Relaxed structures: Pnma GeSe(100) on I4/mmm K2HgO2(001)

6 cells of GeSe(100) on 7 of K2HgO2(001), with [02-1] along [2-10]; the film is strained by +2.8% and −2.5% in the plane and +0.0% along its normal. The learned potential PET-MAD placed the film on the substrate, for up to three pairs of terminations. DFT then relaxed up to 6 Å on each side of the interface, with the rest of the substrate held and the rest of the film rigid, and the same atoms of each slab alone.

The interface (60 Ge, 21 Hg, 42 K, 42 O and 60 Se atoms), relaxed in r2SCAN+rVV10:
225
Lattice="3.856 7.7119 0 -11.5679 3.856 0 0 0 60.48" pbc="T T F"
K -5.777 1.931 6.947
K -1.921 1.931 6.947
K -9.633 5.787 6.947
K -5.777 5.787 6.947
K -1.921 5.787 6.947
K 1.935 5.787 6.947
K -5.777 9.643 6.947
O -11.56 3.859 7.368
O -7.704 3.859 7.368
O -3.848 3.859 7.368
O 0.008 3.859 7.368
O -7.704 7.715 7.368
O -3.848 7.715 7.368
O 0.008 7.715 7.368
Hg -11.564 3.859 9.343
Hg -7.708 3.859 9.343
Hg -3.852 3.859 9.343
Hg 0.004 3.859 9.343
Hg -7.708 7.715 9.343
Hg -3.852 7.715 9.343
Hg 0.004 7.715 9.343
O -7.717 3.855 11.313
O -3.861 3.855 11.313
O -0.005 3.855 11.313
O -7.717 7.711 11.313
O -3.861 7.711 11.313
O -0.005 7.711 11.313
O 3.851 7.711 11.313
K -5.784 1.928 11.699
K -1.928 1.928 11.699
K -9.64 5.784 11.699
K -5.784 5.784 11.699
K -1.928 5.784 11.699
K 1.928 5.784 11.699
K -5.784 9.64 11.699
K 0 0 13.938
K -7.712 3.856 13.938
K -3.856 3.856 13.938
K 0 3.856 13.938
K -7.712 7.712 13.938
K -3.856 7.712 13.938
K 0 7.712 13.938
O -5.784 1.928 14.329
O -1.928 1.928 14.329
O -9.64 5.784 14.329
O -5.784 5.784 14.329
O -1.928 5.784 14.329
O 1.928 5.784 14.329
O -5.784 9.64 14.329
Hg -5.784 1.928 16.316
Hg -1.928 1.928 16.316
Hg -9.64 5.784 16.316
Hg -5.784 5.784 16.316
Hg -1.928 5.784 16.316
Hg 1.928 5.784 16.316
Hg -5.784 9.64 16.316
O -5.784 1.928 18.302
O -1.928 1.928 18.302
O -9.64 5.784 18.302
O -5.784 5.784 18.302
O -1.928 5.784 18.302
O 1.928 5.784 18.302
O -5.784 9.64 18.302
K 0 0 18.693
K -7.712 3.856 18.693
K -3.856 3.856 18.693
K 0 3.856 18.693
K -7.712 7.712 18.693
K -3.856 7.712 18.693
K 0 7.712 18.693
K -5.784 1.928 20.932
K -1.928 1.928 20.932
K -9.64 5.784 20.932
K -5.784 5.784 20.932
K -1.928 5.784 20.932
K 1.928 5.784 20.932
K -5.784 9.64 20.932
O -0.004 0.002 21.318
O -7.707 3.855 21.335
O -3.861 3.858 21.328
O 0.005 3.855 21.318
O -3.856 7.712 21.305
O -7.716 7.712 21.364
O 0.005 7.711 21.363
Hg -0.021 0.006 23.288
Hg -7.695 3.847 23.305
Hg 0.021 3.842 23.288
Hg -3.879 3.86 23.298
Hg -7.735 7.703 23.335
Hg -3.863 7.706 23.274
Hg 0.018 7.703 23.334
O -3.868 7.7 25.238
O -7.703 3.836 25.273
O 0.021 3.836 25.254
O -3.878 3.859 25.265
O -7.736 7.7 25.308
O 0.015 7.698 25.308
O 3.832 7.713 25.254
K -1.944 1.958 25.646
K -1.911 5.774 25.596
K -5.81 9.653 25.6
K -9.64 5.732 25.707
K -5.796 5.795 25.704
K -1.933 9.588 25.697
K 1.935 5.765 25.758
Ge 0.54 7.192 28.744
Ge -0.077 1.377 28.793
Ge -5.871 3.335 28.835
Ge -8.398 7.171 28.775
Ge -2.666 5.212 28.853
Ge -5.174 9.066 28.868
Se -2.589 1.895 29.014
Se -8.373 3.811 29.012
Se 0.643 3.818 28.959
Se -1.955 7.668 28.988
Se -7.693 9.589 28.978
Se -5.149 5.744 29.079
Se 0.944 6.715 31.227
Se 0.291 0.941 31.26
Se -5.483 2.857 31.29
Se -2.25 4.782 31.296
Se -8.068 6.733 31.269
Se -4.832 8.652 31.322
Ge -2.97 2.358 31.521
Ge -8.768 4.304 31.502
Ge 0.277 4.283 31.46
Ge -2.311 8.137 31.5
Ge -8.124 10.078 31.473
Ge -5.574 6.234 31.575
Ge -0.77 2.402 34.234
Ge -6.554 4.33 34.234
Ge -3.341 6.258 34.234
Ge -9.125 8.186 34.234
Ge -0.127 8.186 34.234
Ge -5.911 10.114 34.234
Se -4.048 3.841 34.512
Se -9.832 5.769 34.512
Se -0.835 5.769 34.512
Se -6.619 7.697 34.512
Se 2.379 7.697 34.512
Se -3.405 9.624 34.512
Se -1.156 2.875 36.728
Se -6.94 4.803 36.728
Se 2.057 4.803 36.728
Se -3.727 6.731 36.728
Se -0.514 8.659 36.728
Se -6.298 10.587 36.728
Ge -3.665 3.363 37.007
Ge -9.449 5.291 37.007
Ge -0.452 5.291 37.007
Ge -6.236 7.219 37.007
Ge 2.762 7.219 37.007
Ge -3.022 9.147 37.007
Ge -0.125 1.364 39.688
Ge -5.909 3.292 39.688
Ge -2.695 5.22 39.688
Ge -8.479 7.148 39.688
Ge 0.518 7.148 39.688
Ge -5.266 9.076 39.688
Se -2.628 1.852 39.965
Se -8.412 3.78 39.965
Se 0.585 3.78 39.965
Se -5.198 5.708 39.965
Se -1.985 7.636 39.965
Se -7.769 9.564 39.965
Se 0.263 0.886 42.182
Se -5.521 2.814 42.182
Se -2.308 4.742 42.182
Se -8.092 6.67 42.182
Se 0.906 6.67 42.182
Se -4.878 8.598 42.182
Ge -3.015 2.328 42.458
Ge -8.799 4.256 42.458
Ge 0.198 4.256 42.458
Ge -5.586 6.184 42.458
Ge -2.372 8.112 42.458
Ge -8.156 10.04 42.458
Ge -0.77 2.402 45.14
Ge -6.554 4.33 45.14
Ge -3.341 6.258 45.14
Ge -9.125 8.186 45.14
Ge -0.127 8.186 45.14
Ge -5.911 10.114 45.14
Se -4.048 3.841 45.418
Se -9.832 5.769 45.418
Se -0.835 5.769 45.418
Se -6.619 7.697 45.418
Se 2.379 7.697 45.418
Se -3.405 9.624 45.418
Se -1.156 2.875 47.634
Se -6.94 4.803 47.634
Se 2.057 4.803 47.634
Se -3.727 6.731 47.634
Se -0.514 8.659 47.634
Se -6.298 10.587 47.634
Ge -3.665 3.363 47.913
Ge -9.449 5.291 47.913
Ge -0.452 5.291 47.913
Ge -6.236 7.219 47.913
Ge 2.762 7.219 47.913
Ge -3.022 9.147 47.913
Ge -0.062 1.403 50.716
Ge -5.846 3.331 50.716
Ge -2.633 5.259 50.716
Ge -8.417 7.187 50.716
Ge 0.58 7.187 50.716
Ge -5.204 9.115 50.716
Se -2.577 1.897 50.945
Se -8.361 3.825 50.945
Se 0.636 3.825 50.945
Se -5.148 5.753 50.945
Se -1.934 7.681 50.945
Se -7.718 9.609 50.945
Se 0.321 0.92 53.188
Se -5.463 2.848 53.188
Se -2.249 4.776 53.188
Se -8.033 6.704 53.188
Se 0.964 6.704 53.188
Se -4.82 8.632 53.188
Ge -2.957 2.353 53.419
Ge -8.741 4.281 53.419
Ge 0.256 4.281 53.419
Ge -5.527 6.209 53.419
Ge -2.314 8.137 53.419
Ge -8.098 10.065 53.419

The strained slab of Pnma GeSe(100) alone (60 Ge and 60 Se atoms), relaxed in r2SCAN+rVV10:
120
Lattice="3.856 7.7119 0 -11.5679 3.856 0 0 0 38.4" pbc="T T F"
Ge -0.087 1.406 6.892
Ge -5.871 3.334 6.893
Ge -2.657 5.263 6.893
Ge -8.441 7.191 6.893
Ge 0.556 7.19 6.893
Ge -5.228 9.119 6.893
Se -2.589 1.905 7.105
Se -8.374 3.834 7.104
Se 0.624 3.833 7.106
Se -5.16 5.761 7.105
Se -1.947 7.689 7.105
Se -7.73 9.618 7.105
Se 0.294 0.952 9.36
Se -5.491 2.878 9.359
Se -2.278 4.807 9.361
Se -8.062 6.736 9.36
Se 0.937 6.734 9.36
Se -4.848 8.663 9.36
Ge -2.981 2.38 9.59
Ge -8.765 4.309 9.589
Ge 0.232 4.309 9.591
Ge -5.552 6.237 9.59
Ge -2.339 8.163 9.59
Ge -8.122 10.094 9.59
Ge -0.791 2.418 12.36
Ge -6.575 4.346 12.36
Ge -3.362 6.274 12.36
Ge -9.146 8.202 12.36
Ge -0.148 8.202 12.36
Ge -5.932 10.13 12.36
Se -4.069 3.857 12.637
Se -9.853 5.785 12.637
Se -0.856 5.785 12.637
Se -6.64 7.713 12.637
Se 2.357 7.713 12.637
Se -3.426 9.641 12.637
Se -1.177 2.892 14.854
Se -6.961 4.82 14.854
Se 2.036 4.82 14.854
Se -3.748 6.748 14.854
Se -0.535 8.676 14.854
Se -6.319 10.604 14.854
Ge -3.686 3.379 15.133
Ge -9.47 5.307 15.133
Ge -0.473 5.307 15.133
Ge -6.257 7.235 15.133
Ge 2.741 7.235 15.133
Ge -3.043 9.163 15.133
Ge -0.146 1.38 17.814
Ge -5.93 3.308 17.814
Ge -2.716 5.236 17.814
Ge -8.5 7.164 17.814
Ge 0.497 7.164 17.814
Ge -5.287 9.092 17.814
Se -2.649 1.869 18.091
Se -8.433 3.797 18.091
Se 0.564 3.797 18.091
Se -5.219 5.725 18.091
Se -2.006 7.653 18.091
Se -7.79 9.581 18.091
Se 0.242 0.903 20.308
Se -5.542 2.831 20.308
Se -2.329 4.759 20.308
Se -8.113 6.687 20.308
Se 0.885 6.687 20.308
Se -4.899 8.615 20.308
Ge -3.036 2.345 20.584
Ge -8.82 4.273 20.584
Ge 0.177 4.273 20.584
Ge -5.607 6.2 20.584
Ge -2.393 8.129 20.584
Ge -8.177 10.056 20.584
Ge -0.791 2.418 23.266
Ge -6.575 4.346 23.266
Ge -3.362 6.274 23.266
Ge -9.146 8.202 23.266
Ge -0.148 8.202 23.266
Ge -5.932 10.13 23.266
Se -4.069 3.857 23.544
Se -9.853 5.785 23.544
Se -0.856 5.785 23.544
Se -6.64 7.713 23.544
Se 2.357 7.713 23.544
Se -3.426 9.641 23.544
Se -1.177 2.892 25.76
Se -6.961 4.82 25.76
Se 2.036 4.82 25.76
Se -3.748 6.748 25.76
Se -0.535 8.676 25.76
Se -6.319 10.604 25.76
Ge -3.686 3.379 26.039
Ge -9.47 5.307 26.039
Ge -0.473 5.307 26.039
Ge -6.257 7.235 26.039
Ge 2.741 7.235 26.039
Ge -3.043 9.163 26.039
Ge -0.083 1.42 28.842
Ge -5.867 3.348 28.842
Ge -2.654 5.276 28.842
Ge -8.438 7.203 28.842
Ge 0.559 7.203 28.842
Ge -5.225 9.132 28.842
Se -2.598 1.913 29.071
Se -8.382 3.841 29.071
Se 0.615 3.841 29.071
Se -5.169 5.769 29.071
Se -1.955 7.697 29.071
Se -7.739 9.625 29.071
Se 0.3 0.937 31.313
Se -5.484 2.865 31.313
Se -2.27 4.793 31.313
Se -8.054 6.721 31.313
Se 0.943 6.721 31.313
Se -4.841 8.649 31.313
Ge -2.978 2.369 31.544
Ge -8.762 4.297 31.544
Ge 0.235 4.297 31.544
Ge -5.548 6.225 31.544
Ge -2.335 8.153 31.544
Ge -8.119 10.081 31.544
